Relaxed structures: P63/mmc Mg(0001) on Fm-3m Rb2Se(111)

13 cells of Mg(0001) on 4 of Rb2Se(111), with [52-70] along [10-1]; the film is strained by −0.2% and −0.2% in the plane and +0.2% along its normal. The learned potential PET-MAD placed the film on the substrate, for up to three pairs of terminations. DFT then relaxed up to 6 Å on each side of the interface, with the rest of the substrate held and the rest of the film rigid, and the same atoms of each slab alone.

The interface (Mg65Rb32Se16), relaxed in r2SCAN+rVV10:
113
Lattice="11.3034 0 0 -5.6517 9.789 0 0 0 43.2" pbc="T T F"
Rb -0.002 3.27 6.555
Rb 5.649 3.27 6.555
Rb -2.828 8.164 6.555
Rb 2.823 8.164 6.555
Se -0.002 0.01 7.727
Se 5.649 0.01 7.727
Se -2.828 4.905 7.727
Se 2.823 4.905 7.727
Rb 2.827 1.638 8.934
Rb 8.478 1.638 8.934
Rb 0.001 6.532 8.934
Rb 5.653 6.532 8.934
Rb 0 0 11.229
Rb 5.652 0 11.229
Rb -2.826 4.894 11.229
Rb 2.826 4.894 11.229
Se 2.826 1.632 12.383
Se 8.477 1.632 12.383
Se 0 6.526 12.383
Se 5.652 6.526 12.383
Rb 0 3.263 13.537
Rb 5.652 3.263 13.537
Rb -2.826 8.158 13.537
Rb 2.826 8.158 13.537
Rb 2.826 1.632 15.844
Rb 8.477 1.632 15.844
Rb 0 6.526 15.844
Rb 5.652 6.526 15.844
Se 0 3.263 16.998
Se 5.652 3.263 16.998
Se -2.826 8.158 16.998
Se 2.826 8.158 16.998
Rb 0 0 18.151
Rb 5.652 0 18.151
Rb -2.826 4.894 18.151
Rb 2.826 4.894 18.151
Rb -2.839 8.164 20.353
Rb 0.011 3.275 20.559
Rb 5.623 3.281 20.564
Rb 2.812 8.148 20.559
Se 5.635 0.019 21.495
Se 8.475 4.895 21.493
Se 5.634 9.788 21.495
Se 2.81 4.908 22.173
Rb 8.467 1.638 22.686
Rb 2.8 1.376 22.767
Rb -0.243 6.681 22.762
Rb 5.878 6.651 22.759
Mg 2.804 4.926 24.749
Mg 7.136 0.41 26.22
Mg 10.206 1.175 26.237
Mg 4.943 2.708 26.172
Mg 8.007 3.45 26.216
Mg -0.204 4.196 26.183
Mg -2.435 6.447 26.223
Mg 3.656 7.912 26.167
Mg -4.587 8.722 26.232
Mg -1.537 9.439 26.221
Mg 1.952 2.004 26.322
Mg 5.756 5.676 26.328
Mg 0.678 7.141 26.318
Mg 6.706 2.166 28.842
Mg -1.546 2.917 28.842
Mg 3.238 9.687 28.845
Mg 0.626 0.663 28.865
Mg 3.669 1.409 28.865
Mg 1.491 3.694 28.862
Mg 4.509 4.407 28.854
Mg 7.57 5.174 28.859
Mg -0.681 5.919 28.863
Mg 2.394 6.663 28.853
Mg 5.402 7.446 28.866
Mg -2.86 8.187 28.863
Mg 0.197 8.932 28.859
Mg 7.149 0.41 31.459
Mg 10.193 1.163 31.459
Mg 1.932 1.916 31.459
Mg 4.976 2.669 31.459
Mg 8.019 3.422 31.459
Mg -0.241 4.175 31.459
Mg 2.802 4.928 31.459
Mg 5.845 5.681 31.459
Mg -2.415 6.434 31.459
Mg 0.628 7.187 31.459
Mg 3.672 7.94 31.459
Mg -4.589 8.693 31.459
Mg -1.545 9.446 31.459
Mg 0.63 0.661 34.059
Mg 3.673 1.414 34.059
Mg 6.716 2.167 34.059
Mg -1.544 2.92 34.059
Mg 1.499 3.673 34.059
Mg 4.543 4.426 34.059
Mg 7.586 5.179 34.059
Mg -0.674 5.932 34.059
Mg 2.369 6.685 34.059
Mg 5.412 7.438 34.059
Mg -2.848 8.191 34.059
Mg 0.195 8.944 34.059
Mg 3.239 9.697 34.059
Mg 7.15 0.41 36.679
Mg 10.193 1.163 36.679
Mg 1.933 1.916 36.679
Mg 4.976 2.669 36.679
Mg 8.019 3.422 36.679
Mg -0.241 4.175 36.679
Mg 2.803 4.928 36.679
Mg 5.846 5.681 36.679
Mg -2.414 6.434 36.679
Mg 0.629 7.187 36.679
Mg 3.672 7.94 36.679
Mg -4.588 8.693 36.679
Mg -1.545 9.446 36.679

The strained slab of P63/mmc Mg(0001) alone (Mg65), relaxed in r2SCAN+rVV10:
65
Lattice="11.3034 0 0 -5.6517 9.789 0 0 0 24" pbc="T T F"
Mg 7.142 0.414 6.782
Mg 10.185 1.165 6.788
Mg 1.925 1.918 6.788
Mg 4.968 2.673 6.785
Mg 8.012 3.425 6.791
Mg -0.247 4.177 6.784
Mg 2.794 4.931 6.786
Mg 5.838 5.684 6.787
Mg -2.422 6.437 6.791
Mg 0.623 7.191 6.783
Mg 3.665 7.944 6.788
Mg -4.595 8.697 6.786
Mg -1.553 9.45 6.783
Mg 0.624 0.669 9.407
Mg 3.668 1.422 9.404
Mg 6.71 2.172 9.405
Mg -1.549 2.927 9.405
Mg 1.496 3.679 9.407
Mg 4.538 4.433 9.404
Mg 7.579 5.185 9.408
Mg -0.679 5.938 9.403
Mg 2.364 6.692 9.406
Mg 5.408 7.447 9.403
Mg -2.854 8.2 9.407
Mg 0.188 8.949 9.403
Mg 3.231 9.706 9.406
Mg 7.145 0.415 11.998
Mg 10.188 1.168 11.998
Mg 1.928 1.921 11.998
Mg 4.971 2.674 11.998
Mg 8.014 3.427 11.998
Mg -0.246 4.18 11.998
Mg 2.798 4.933 11.998
Mg 5.841 5.686 11.998
Mg -2.419 6.439 11.998
Mg 0.624 7.192 11.998
Mg 3.667 7.945 11.998
Mg -4.593 8.698 11.998
Mg -1.55 9.451 11.998
Mg 0.626 0.665 14.598
Mg 3.669 1.418 14.598
Mg 6.712 2.171 14.598
Mg -1.548 2.924 14.598
Mg 1.495 3.677 14.598
Mg 4.538 4.43 14.598
Mg 7.582 5.183 14.598
Mg -0.679 5.936 14.598
Mg 2.365 6.689 14.598
Mg 5.408 7.442 14.598
Mg -2.852 8.195 14.598
Mg 0.191 8.948 14.598
Mg 3.234 9.701 14.598
Mg 7.146 0.414 17.218
Mg 10.189 1.167 17.218
Mg 1.929 1.921 17.218
Mg 4.972 2.674 17.218
Mg 8.015 3.426 17.218
Mg -0.245 4.18 17.218
Mg 2.798 4.933 17.218
Mg 5.841 5.686 17.218
Mg -2.419 6.439 17.218
Mg 0.624 7.191 17.218
Mg 3.668 7.944 17.218
Mg -4.593 8.697 17.218
Mg -1.549 9.45 17.218
